Relaxed surfaces of Ti2CuZnGe2 (Pmn21)

Miller indices refer to the conventional cell with roughly a = 3.9 Å, b = 6.3 Å, c = 7.3 Å. A slab's termination, or an adsorbate's site, needn't be the most stable one. Unless it was free, the lattice is the bulk crystal's, which may come from another functional.

A (001) slab (8 Cu, 16 Ge, 16 Ti and 8 Zn atoms), relaxed in r2SCAN with the first 20 atoms held:
48
Lattice="7.3519 0 0 3.6025 6.4087 0 0 0 29.8177" pbc="T T F"
Cu 4.927 2.882 12.086
Cu 10.404 6.087 12.086
Ge 2.838 1.66 12.611
Ge 8.315 4.865 12.611
Ti 7.634 2.315 12.869
Ti 5.759 5.52 12.869
Ti 4.891 0.711 14.14
Ti 3.016 3.915 14.14
Ge 0.056 0.033 14.395
Ge 5.533 3.237 14.395
Zn 2.165 1.266 14.909
Zn 7.642 4.471 14.909
Cu 6.965 1.924 15.866
Cu 5.09 5.129 15.866
Ge 9.054 3.146 16.39
Ge 7.179 6.351 16.39
Ti 4.258 2.491 16.649
Ti 9.735 5.696 16.649
Ti 1.524 0.891 17.92
Ti 7.001 4.096 17.92
Zn 0.791 0.463 7.71
Cu 6.745 2.396 8.401
Cu 5.393 4.706 8.401
Ge 9.078 3.184 8.672
Ge 7.224 6.353 8.672
Ti 4.188 2.45 9.245
Ti 9.728 5.691 9.222
Ti 1.535 0.898 10.314
Ti 7.038 4.118 10.31
Ge 6.349 1.559 10.644
Ge 4.471 4.771 10.644
Zn 4.183 0.297 11.066
Zn 2.308 3.501 11.066
Ge 6.326 1.576 18.159
Ge 4.474 4.742 18.159
Zn 4.068 0.531 18.771
Zn 2.457 3.285 18.771
Cu 10.457 6.118 19.538
Cu 4.864 2.846 19.604
Ge 8.384 4.905 19.986
Ti 7.566 2.39 20.42
Ti 5.791 5.425 20.42
Ge 2.658 1.555 20.817
Ti 5.063 0.711 21.502
Ti 3.101 4.065 21.502
Ge 0.179 0.105 21.811
Ge 5.56 3.253 21.923
Zn 7.818 4.574 22.406

A (112) slab (10 Cu, 20 Ge, 20 Ti and 10 Zn atoms), relaxed in r2SCAN with the first 18 atoms held:
60
Lattice="7.3519 0 0 -3.6025 9.91 0 0 0 25.8" pbc="T T F"
Ge 4.484 1.918 11.016
Zn 2.165 7.461 11.118
Ge 3.577 9.448 11.065
Cu -0.387 7.766 12.238
Ge -1.819 5.794 12.288
Ge 0.963 3.381 12.376
Ti 3.016 5.162 12.641
Ti 5.126 0.09 12.779
Zn 0.501 1.036 12.852
Cu 3.052 2.191 12.969
Ti 5.759 3.155 13.043
Ti 4.258 7.996 13.177
Ge 1.702 7.375 13.51
Ge -0.993 9.756 13.46
Zn 0.29 5.389 13.562
Ge 3.658 3.722 14.732
Cu 5.09 5.694 14.682
Ge 6.44 1.309 14.82
Ge 5.31 0.052 7.335
Ge -2.577 7.45 7.414
Zn 3.837 5.078 7.539
Cu -0.565 1.912 7.658
Ti -0.65 9.18 7.939
Ti 1.301 4.205 8.113
Cu -0.44 6.36 8.083
Ge 1.756 1.596 8.204
Ti 2.18 7.279 8.239
Ti 4.223 2.259 8.436
Ge -1.266 4.13 8.38
Zn -3.399 9.519 8.535
Cu 1.501 9.811 9.805
Ge 2.864 5.389 9.932
Ge 0.046 7.83 9.914
Ti -2.504 7.215 10.164
Ti -0.381 2.2 10.276
Zn 2.274 2.984 10.331
Cu 4.963 4.259 10.544
Ti 0.254 5.192 10.568
Ti 2.376 0.183 10.711
Ti 1.142 3.076 15.117
Ti -0.337 7.977 15.248
Cu 1.23 0.209 15.435
Zn 2.292 8.865 15.355
Ti 3.894 1.07 15.519
Ti 2.393 5.903 15.625
Ge 4.484 7.715 15.829
Ge -0.16 5.418 15.958
Zn 5.751 3.363 16.064
Cu 3.283 3.614 17.168
Ti 6.624 1.02 17.402
Ge 1.751 1.64 17.441
Ge 1.08 9.067 17.542
Ti 5.063 5.856 17.581
Ti -1.498 8.925 17.716
Cu 3.204 7.941 17.816
Ti 0.572 3.964 17.865
Zn 0.224 6.768 18.142
Zn 4.023 1.401 18.328
Ge 2.567 5.625 18.374
Ge 5.516 3.279 18.568

A (103) slab (10 Cu, 20 Ge, 20 Ti and 10 Zn atoms), relaxed in r2SCAN with the first 20 atoms held:
60
Lattice="6.3457 0 0 0 13.4602 0 0 0 24.0907" pbc="T T F"
Ge 3.288 4.806 10.263
Ge 3.058 11.536 10.263
Ti 1.765 0.47 10.486
Ti 4.58 7.2 10.486
Ti 1.412 3.415 11.52
Ti 4.933 10.145 11.52
Ge 0.065 5.807 11.739
Ge 6.281 12.537 11.739
Cu 5.708 1.439 11.914
Cu 0.638 8.17 11.914
Zn 2.508 6.096 12.165
Zn 3.838 12.826 12.165
Ge 3.288 1.734 12.348
Ge 3.058 8.464 12.348
Ti 4.58 4.129 12.571
Ti 1.765 10.859 12.571
Ti 1.412 0.343 13.604
Ti 4.933 7.073 13.604
Ge 0.065 2.736 13.824
Ge 6.281 9.466 13.824
Ge 6.321 5.241 7.534
Ge 0.024 11.971 7.534
Ti 4.924 3.033 7.705
Ti 1.422 9.763 7.705
Zn 3.712 5.464 7.792
Zn 2.633 12.194 7.792
Cu 0.735 0.758 7.912
Ge 3.08 1.247 7.855
Cu 5.611 7.488 7.912
Ge 3.265 7.977 7.855
Ti 1.757 3.511 8.457
Ti 4.588 10.241 8.457
Ti 1.436 6.527 9.326
Ti 4.909 13.257 9.326
Ge 6.269 2.155 9.693
Ge 0.077 8.885 9.693
Cu 5.717 4.552 9.849
Cu 0.628 11.282 9.849
Zn 3.73 2.349 10.039
Zn 2.615 9.079 10.039
Cu 0.604 5.118 13.99
Cu 5.742 11.848 13.99
Zn 2.549 2.974 14.292
Zn 3.796 9.704 14.292
Ge 3.074 5.433 14.423
Ge 3.271 12.163 14.423
Ti 4.618 1.025 14.769
Ti 1.727 7.755 14.769
Ti 4.875 4.053 15.659
Ti 1.471 10.783 15.659
Cu 0.744 1.985 16.003
Cu 5.601 8.715 16.003
Ge 6.257 6.308 16.061
Ge 0.089 13.038 16.061
Ti 1.782 4.572 16.451
Ti 4.564 11.302 16.451
Ge 3.125 2.297 16.649
Zn 3.772 6.573 16.567
Ge 3.221 9.027 16.649
Zn 2.574 13.303 16.567
